Relaxed surfaces of Ta7PtB8 (Pmmm)

Miller indices refer to the conventional cell with roughly a = 3.1 Å, b = 3.3 Å, c = 68.3 Å. A slab's termination, or an adsorbate's site, needn't be the most stable one. Unless it was free, the lattice is the bulk crystal's, which may come from another functional.

A (001) slab with B16Ta13 beyond the crystal's formula (B64Pt6Ta55), relaxed in r2SCAN:
125
Lattice="3.1516 0 0 0 3.3072 0 0 0 144.9987" pbc="T T F"
Pt 0 0 7.384
Ta 1.576 1.654 8.893
B 0 0 9.762
B 1.576 0 10.688
Ta 0 1.654 11.448
Ta 1.576 0 13.293
B 0 1.654 14.001
B 1.576 1.654 14.97
Ta 0 0 15.858
B 1.576 1.654 16.76
B 0 1.654 17.732
Ta 1.576 0 18.449
Ta 0 1.654 20.257
B 1.576 0 20.984
B 0 0 22.045
Ta 1.576 1.654 22.773
Ta 0 0 24.583
B 1.576 1.654 25.299
B 0 1.654 26.27
Ta 1.576 0 27.166
B 0 1.654 28.062
B 1.576 1.654 29.032
Ta 0 0 29.749
Ta 1.576 1.654 31.559
B 0 0 32.287
B 1.576 0 33.346
Ta 0 1.654 34.074
Ta 1.576 0 35.884
B 0 1.654 36.601
B 1.576 1.654 37.572
Ta 0 0 38.467
B 1.576 1.654 39.363
B 0 1.654 40.334
Ta 1.576 0 41.05
Ta 0 1.654 42.861
B 1.576 0 43.588
B 0 0 44.648
Ta 1.576 1.654 45.375
Ta 0 0 47.186
B 1.576 1.654 47.902
B 0 1.654 48.873
Ta 1.576 0 49.768
B 0 1.654 50.664
B 1.576 1.654 51.634
Ta 0 0 52.351
Ta 1.576 1.654 54.161
B 0 0 54.889
B 1.576 0 55.95
Ta 0 1.654 56.677
Ta 1.576 0 58.486
B 0 1.654 59.201
B 1.576 1.654 60.172
Ta 0 0 61.074
B 1.576 1.654 61.963
B 0 1.654 62.93
Ta 1.576 0 63.642
Ta 0 1.654 65.477
B 1.576 0 66.225
B 0 0 67.173
Ta 1.576 1.654 68.013
Pt 0 0 69.485
Pt 1.576 1.654 71.088
Ta 0 0 72.499
Pt 1.576 1.654 73.911
Pt 0 0 75.514
Ta 1.576 1.654 76.986
B 0 0 77.825
B 1.576 0 78.774
Ta 0 1.654 79.521
Ta 1.576 0 81.356
B 0 1.654 82.069
B 1.576 1.654 83.036
Ta 0 0 83.925
B 1.576 1.654 84.827
B 0 1.654 85.797
Ta 1.576 0 86.513
Ta 0 1.654 88.322
B 1.576 0 89.049
B 0 0 90.11
Ta 1.576 1.654 90.837
Ta 0 0 92.647
B 1.576 1.654 93.364
B 0 1.654 94.334
Ta 1.576 0 95.231
B 0 1.654 96.126
B 1.576 1.654 97.097
Ta 0 0 97.813
Ta 1.576 1.654 99.624
B 0 0 100.351
B 1.576 0 101.411
Ta 0 1.654 102.138
Ta 1.576 0 103.948
B 0 1.654 104.665
B 1.576 1.654 105.636
Ta 0 0 106.531
B 1.576 1.654 107.427
B 0 1.654 108.398
Ta 1.576 0 109.114
Ta 0 1.654 110.925
B 1.576 0 111.653
B 0 0 112.712
Ta 1.576 1.654 113.439
Ta 0 0 115.25
B 1.576 1.654 115.966
B 0 1.654 116.937
Ta 1.576 0 117.832
B 0 1.654 118.729
B 1.576 1.654 119.7
Ta 0 0 120.416
Ta 1.576 1.654 122.226
B 0 0 122.953
B 1.576 0 124.015
Ta 0 1.654 124.742
Ta 1.576 0 126.55
B 0 1.654 127.266
B 1.576 1.654 128.238
Ta 0 0 129.141
B 1.576 1.654 130.028
B 0 1.654 130.998
Ta 1.576 0 131.705
Ta 0 1.654 133.551
B 1.576 0 134.311
B 0 0 135.236
Ta 1.576 1.654 136.106
Pt 0 0 137.614

A (001) slab with B16Ta12 beyond the crystal's formula (B128Pt14Ta110), relaxed in r2SCAN:
252
Lattice="3.1516 0 0 0 6.6144 0 0 0 148.2089" pbc="T T F"
Pt 1.576 4.961 7.709
Pt 0 0.108 9.051
Pt 0 3.199 9.051
Ta 1.576 4.961 10.419
Ta 1.576 1.654 10.565
B 0 3.317 11.357
B 0 6.604 11.357
B 1.576 3.326 12.301
B 1.576 6.596 12.301
Ta 0 1.654 13.06
Ta 0 4.961 13.05
Ta 1.576 3.31 14.892
Ta 1.576 6.612 14.892
B 0 1.654 15.606
B 0 4.961 15.605
B 1.576 1.654 16.57
B 1.576 4.961 16.573
Ta 0 0.001 17.46
Ta 0 3.306 17.46
B 1.576 1.654 18.364
B 1.576 4.961 18.364
B 0 1.654 19.333
B 0 4.961 19.333
Ta 1.576 0.001 20.049
Ta 1.576 3.307 20.049
Ta 0 1.654 21.86
Ta 0 4.961 21.86
B 1.576 0 22.586
B 1.576 3.307 22.586
B 0 0 23.647
B 0 3.307 23.647
Ta 1.576 1.654 24.374
Ta 1.576 4.961 24.375
Ta 0 0 26.185
Ta 0 3.307 26.185
B 1.576 1.654 26.901
B 1.576 4.961 26.901
B 0 1.654 27.872
B 0 4.961 27.872
Ta 1.576 0 28.768
Ta 1.576 3.307 28.768
B 0 1.654 29.663
B 0 4.961 29.663
B 1.576 1.654 30.634
B 1.576 4.961 30.634
Ta 0 0 31.351
Ta 0 3.307 31.351
Ta 1.576 1.654 33.161
Ta 1.576 4.961 33.161
B 0 0 33.889
B 0 3.307 33.889
B 1.576 0 34.948
B 1.576 3.307 34.948
Ta 0 1.654 35.676
Ta 0 4.961 35.676
Ta 1.576 0 37.487
Ta 1.576 3.307 37.487
B 0 1.654 38.203
B 0 4.961 38.203
B 1.576 1.654 39.174
B 1.576 4.961 39.174
Ta 0 0 40.07
Ta 0 3.307 40.07
B 1.576 1.654 40.965
B 1.576 4.961 40.965
B 0 1.654 41.937
B 0 4.961 41.937
Ta 1.576 0 42.653
Ta 1.576 3.307 42.653
Ta 0 1.654 44.463
Ta 0 4.961 44.463
B 1.576 0 45.191
B 1.576 3.307 45.191
B 0 0 46.25
B 0 3.307 46.25
Ta 1.576 1.654 46.978
Ta 1.576 4.961 46.978
Ta 0 0 48.789
Ta 0 3.307 48.789
B 1.576 1.654 49.504
B 1.576 4.961 49.504
B 0 1.654 50.476
B 0 4.961 50.476
Ta 1.576 0 51.371
Ta 1.576 3.307 51.371
B 0 1.654 52.267
B 0 4.961 52.267
B 1.576 1.654 53.238
B 1.576 4.961 53.238
Ta 0 0 53.954
Ta 0 3.307 53.954
Ta 1.576 1.654 55.765
Ta 1.576 4.961 55.765
B 0 0 56.493
B 0 3.307 56.493
B 1.576 0 57.553
B 1.576 3.307 57.553
Ta 0 1.654 58.28
Ta 0 4.961 58.28
Ta 1.576 0 60.09
Ta 1.576 3.307 60.09
B 0 1.654 60.805
B 0 4.961 60.805
B 1.576 1.654 61.775
B 1.576 4.961 61.775
Ta 0 0 62.678
Ta 0 3.307 62.678
B 1.576 1.654 63.567
B 1.576 4.961 63.567
B 0 1.654 64.534
B 0 4.961 64.534
Ta 1.576 0 65.246
Ta 1.576 3.307 65.246
Ta 0 1.654 67.081
Ta 0 4.961 67.081
B 1.576 0 67.829
B 1.576 3.307 67.829
B 0 0 68.777
B 0 3.307 68.777
Ta 1.576 1.654 69.616
Ta 1.576 4.961 69.616
Pt 0 0 71.088
Pt 0 3.307 71.088
Pt 1.576 1.654 72.693
Pt 1.576 4.961 72.693
Ta 0 0 74.104
Ta 0 3.307 74.104
Pt 1.576 1.654 75.516
Pt 1.576 4.961 75.516
Pt 0 0 77.12
Pt 0 3.307 77.12
Ta 1.576 1.654 78.593
Ta 1.576 4.961 78.593
B 0 0 79.432
B 0 3.307 79.432
B 1.576 0 80.38
B 1.576 3.307 80.38
Ta 0 1.654 81.128
Ta 0 4.961 81.128
Ta 1.576 0 82.963
Ta 1.576 3.307 82.963
B 0 1.654 83.675
B 0 4.961 83.675
B 1.576 1.654 84.642
B 1.576 4.961 84.642
Ta 0 0 85.531
Ta 0 3.307 85.531
B 1.576 1.654 86.434
B 1.576 4.961 86.434
B 0 1.654 87.404
B 0 4.961 87.404
Ta 1.576 0 88.119
Ta 1.576 3.307 88.119
Ta 0 1.654 89.929
Ta 0 4.961 89.929
B 1.576 0 90.656
B 1.576 3.307 90.656
B 0 0 91.716
B 0 3.307 91.716
Ta 1.576 1.654 92.444
Ta 1.576 4.961 92.444
Ta 0 0 94.254
Ta 0 3.307 94.254
B 1.576 1.654 94.971
B 1.576 4.961 94.971
B 0 1.654 95.942
B 0 4.961 95.942
Ta 1.576 0 96.838
Ta 1.576 3.307 96.838
B 0 1.654 97.733
B 0 4.961 97.733
B 1.576 1.654 98.704
B 1.576 4.961 98.705
Ta 0 0 99.42
Ta 0 3.307 99.42
Ta 1.576 1.654 101.231
Ta 1.576 4.961 101.231
B 0 0 101.958
B 0 3.307 101.958
B 1.576 0 103.018
B 1.576 3.307 103.018
Ta 0 1.654 103.746
Ta 0 4.961 103.746
Ta 1.576 0 105.556
Ta 1.576 3.307 105.556
B 0 1.654 106.272
B 0 4.961 106.272
B 1.576 1.654 107.244
B 1.576 4.961 107.244
Ta 0 0 108.139
Ta 0 3.307 108.139
B 1.576 1.654 109.035
B 1.576 4.961 109.035
B 0 1.654 110.006
B 0 4.961 110.006
Ta 1.576 0 110.722
Ta 1.576 3.307 110.722
Ta 0 1.654 112.533
Ta 0 4.961 112.533
B 1.576 0 113.261
B 1.576 3.307 113.261
B 0 0 114.32
B 0 3.307 114.32
Ta 1.576 1.654 115.048
Ta 1.576 4.961 115.048
Ta 0 0 116.858
Ta 0 3.307 116.858
B 1.576 1.654 117.575
B 1.576 4.961 117.575
B 0 1.654 118.546
B 0 4.961 118.546
Ta 1.576 0 119.441
Ta 1.576 3.307 119.441
B 0 1.654 120.337
B 0 4.961 120.337
B 1.576 1.654 121.308
B 1.576 4.961 121.308
Ta 0 0 122.024
Ta 0 3.307 122.024
Ta 1.576 1.654 123.834
Ta 1.576 4.961 123.835
B 0 0 124.562
B 0 3.307 124.562
B 1.576 0 125.623
B 1.576 3.307 125.623
Ta 0 1.654 126.349
Ta 0 4.961 126.349
Ta 1.576 -0.001 128.16
Ta 1.576 3.308 128.16
B 0 1.654 128.876
B 0 4.961 128.875
B 1.576 1.654 129.845
B 1.576 4.961 129.845
Ta 0 3.308 130.748
Ta 0 6.614 130.748
B 1.576 1.654 131.636
B 1.576 4.961 131.639
B 0 1.654 132.604
B 0 4.961 132.603
Ta 1.576 0.003 133.317
Ta 1.576 3.305 133.317
Ta 0 4.961 135.149
Ta 0 1.654 135.159
B 1.576 0.019 135.908
B 1.576 3.289 135.908
B 0 0.01 136.852
B 0 3.297 136.852
Ta 1.576 4.961 137.644
Ta 1.576 1.654 137.79
Pt 0 3.415 139.158
Pt 0 6.506 139.158
Pt 1.576 1.654 140.5

A (001) slab with Pt2Ta beyond the crystal's formula (B32Pt6Ta29), relaxed in r2SCAN:
67
Lattice="3.1516 0 0 0 3.3072 0 0 0 85.789" pbc="T T F"
Pt 1.576 1.654 7.42
Ta 0 0 8.859
Pt 1.576 1.654 10.278
Pt 0 0 11.865
Ta 1.576 1.654 13.352
B 0 0 14.188
B 1.576 0 15.136
Ta 0 1.654 15.884
Ta 1.576 0 17.719
B 0 1.654 18.432
B 1.576 1.654 19.399
Ta 0 0 20.288
B 1.576 1.654 21.19
B 0 1.654 22.16
Ta 1.576 0 22.876
Ta 0 1.654 24.685
B 1.576 0 25.413
B 0 0 26.473
Ta 1.576 1.654 27.201
Ta 0 0 29.011
B 1.576 1.654 29.728
B 0 1.654 30.698
Ta 1.576 0 31.594
B 0 1.654 32.489
B 1.576 1.654 33.461
Ta 0 0 34.176
Ta 1.576 1.654 35.987
B 0 0 36.714
B 1.576 0 37.774
Ta 0 1.654 38.501
Ta 1.576 0 40.312
B 0 1.654 41.028
B 1.576 1.654 41.999
Ta 0 0 42.895
B 1.576 1.654 43.79
B 0 1.654 44.761
Ta 1.576 0 45.477
Ta 0 1.654 47.288
B 1.576 0 48.015
B 0 0 49.075
Ta 1.576 1.654 49.802
Ta 0 0 51.613
B 1.576 1.654 52.328
B 0 1.654 53.3
Ta 1.576 0 54.195
B 0 1.654 55.091
B 1.576 1.654 56.061
Ta 0 0 56.778
Ta 1.576 1.654 58.588
B 0 0 59.316
B 1.576 0 60.376
Ta 0 1.654 61.104
Ta 1.576 0 62.913
B 0 1.654 63.629
B 1.576 1.654 64.599
Ta 0 0 65.501
B 1.576 1.654 66.391
B 0 1.654 67.357
Ta 1.576 0 68.07
Ta 0 1.654 69.905
B 1.576 0 70.653
B 0 0 71.601
Ta 1.576 1.654 72.437
Pt 0 0 73.924
Pt 1.576 1.654 75.511
Ta 0 0 76.93
Pt 1.576 1.654 78.369
